Relaxed structures: Pmc21 ScAlN2(110) [wurtzite (10-10)] on F-43m InAs(110)

3 cells of ScAlN2(110) on 4 of InAs(110), with [1-11] along [1-10]; the film is strained by +3.6% and +0.7% in the plane and −2.8% along its normal. The learned potential PET-MAD placed the film on the substrate, for up to three pairs of terminations. DFT then relaxed up to 6 Å on each side of the interface, with the rest of the substrate held and the rest of the film rigid, and the same atoms of each slab alone.

The strained slab of Pmc21 ScAlN2(110) [wurtzite (10-10)] alone (42 Al, 84 N and 42 Sc atoms), relaxed in r2SCAN+rVV10:
168
Lattice="8.6093 0 0 0 12.1754 0 0 0 30.72" pbc="T T F"
N 5.024 0.334 6.54
Sc 0.903 0.953 6.511
N 7.894 4.392 6.54
Sc 3.772 5.011 6.511
N 2.155 8.451 6.54
Sc 6.642 9.069 6.511
N 1.985 2.593 6.719
N 4.854 6.651 6.719
N 7.724 10.709 6.718
Al 6.793 3.033 6.87
Al 1.053 7.092 6.87
Al 3.923 11.15 6.87
N 7.686 1.5 7.326
Sc 3.844 1.819 7.316
N 1.946 5.559 7.326
Sc 6.714 5.877 7.316
N 4.816 9.617 7.326
Sc 0.974 9.936 7.316
N 5.095 3.594 7.397
Al 0.887 3.978 7.385
N 7.964 7.652 7.397
Al 3.757 8.036 7.385
N 2.224 11.711 7.397
Al 6.627 12.094 7.385
N 3.642 1.361 9.334
Sc 8.07 1.881 9.344
N 0.627 3.696 9.338
Al 5.324 3.961 9.313
N 6.512 5.419 9.334
Sc 2.33 5.939 9.344
N 3.497 7.754 9.338
Al 8.193 8.02 9.313
N 0.772 9.478 9.334
Sc 5.2 9.998 9.344
N 6.367 11.812 9.338
Al 2.454 12.078 9.313
N 6.269 2.552 10.118
Sc 2.425 2.818 10.145
N 0.53 6.611 10.118
Sc 5.294 6.877 10.145
N 3.399 10.669 10.118
Sc 8.164 10.935 10.145
N 0.851 0.514 10.192
Al 5.247 0.949 10.196
N 3.721 4.572 10.192
Al 8.117 5.008 10.196
N 6.591 8.631 10.192
Al 2.377 9.066 10.196
N 4.972 0.645 12.085
Al 1.048 0.889 12.089
Sc 6.634 2.907 12.101
N 7.842 4.703 12.085
Al 3.918 4.947 12.089
Sc 0.894 6.965 12.101
N 2.102 8.762 12.085
Al 6.788 9.006 12.089
Sc 3.764 11.024 12.101
N 2.217 2.381 12.151
N 5.087 6.439 12.151
N 7.957 10.498 12.151
N 4.851 3.546 12.937
N 7.721 7.604 12.937
N 1.981 11.663 12.937
N 8.049 1.53 13.002
Al 3.843 1.949 13.001
Sc 1.015 3.841 12.987
N 2.31 5.589 13.002
Al 6.713 6.008 13.001
Sc 3.885 7.899 12.987
N 5.179 9.647 13.002
Al 0.974 10.066 13.001
Sc 6.754 11.958 12.987
N 3.596 1.618 14.901
Al 8.281 1.862 14.904
Sc 5.258 3.88 14.917
N 6.466 5.676 14.901
Al 2.542 5.92 14.904
Sc 8.127 7.938 14.917
N 0.726 9.735 14.901
Al 5.412 9.979 14.904
Sc 2.388 11.997 14.917
N 0.842 3.354 14.967
N 3.711 7.412 14.967
N 6.581 11.47 14.967
N 0.606 0.46 15.753
Sc 5.378 0.755 15.802
N 6.673 2.503 15.818
Al 2.467 2.922 15.816
N 3.475 4.519 15.753
Sc 8.248 4.814 15.802
N 0.934 6.562 15.818
Al 5.337 6.981 15.816
N 6.345 8.577 15.753
Sc 2.509 8.872 15.802
N 3.804 10.62 15.818
Al 8.207 11.039 15.816
Sc 1.012 0.794 17.732
N 2.22 2.591 17.716
Al 6.905 2.835 17.72
Sc 3.882 4.853 17.732
N 5.09 6.649 17.716
Al 1.166 6.893 17.72
Sc 6.752 8.911 17.732
N 7.96 10.708 17.716
Al 4.036 10.952 17.72
N 5.205 0.268 17.782
N 8.075 4.327 17.782
N 2.336 8.385 17.782
N 7.839 1.433 18.568
Sc 4.003 1.728 18.618
N 5.298 3.476 18.634
Al 1.092 3.895 18.632
N 2.099 5.492 18.568
Sc 6.872 5.787 18.618
N 8.167 7.535 18.634
Al 3.961 7.954 18.632
N 4.969 9.55 18.568
Sc 1.133 9.845 18.618
N 2.428 11.593 18.634
Al 6.831 12.012 18.632
N 0.809 3.589 20.529
Al 5.49 3.816 20.524
N 3.679 7.648 20.529
Al 8.36 7.874 20.524
N 6.549 11.706 20.529
Al 2.621 11.933 20.524
N 3.791 1.254 20.605
Sc 8.199 1.782 20.566
N 6.661 5.313 20.605
Sc 2.46 5.841 20.566
N 0.921 9.371 20.605
Sc 5.33 9.899 20.566
N 1.012 0.382 21.391
Al 5.436 0.834 21.407
N 6.413 2.44 21.392
Sc 2.566 2.73 21.372
N 3.882 4.441 21.391
Al 8.306 4.893 21.407
N 0.673 6.498 21.392
Sc 5.436 6.788 21.372
N 6.752 8.499 21.391
Al 2.566 8.951 21.407
N 3.543 10.556 21.392
Sc 8.305 10.847 21.372
N 5.173 0.505 23.324
Al 1.186 0.714 23.347
N 8.043 4.564 23.324
Al 4.056 4.773 23.347
N 2.303 8.622 23.324
Al 6.925 8.831 23.347
N 2.333 2.239 23.395
Sc 6.778 2.785 23.409
N 5.203 6.298 23.395
Sc 1.038 6.843 23.409
N 8.072 10.356 23.395
Sc 3.908 10.902 23.409
Al 4.074 1.913 23.854
Al 6.944 5.972 23.854
Al 1.204 10.03 23.854
N 8.13 1.295 24.033
N 2.39 5.353 24.033
N 5.26 9.412 24.033
N 4.987 3.403 24.194
Sc 1.205 3.774 24.22
N 7.857 7.461 24.194
Sc 4.074 7.833 24.22
N 2.117 11.52 24.194
Sc 6.944 11.891 24.22
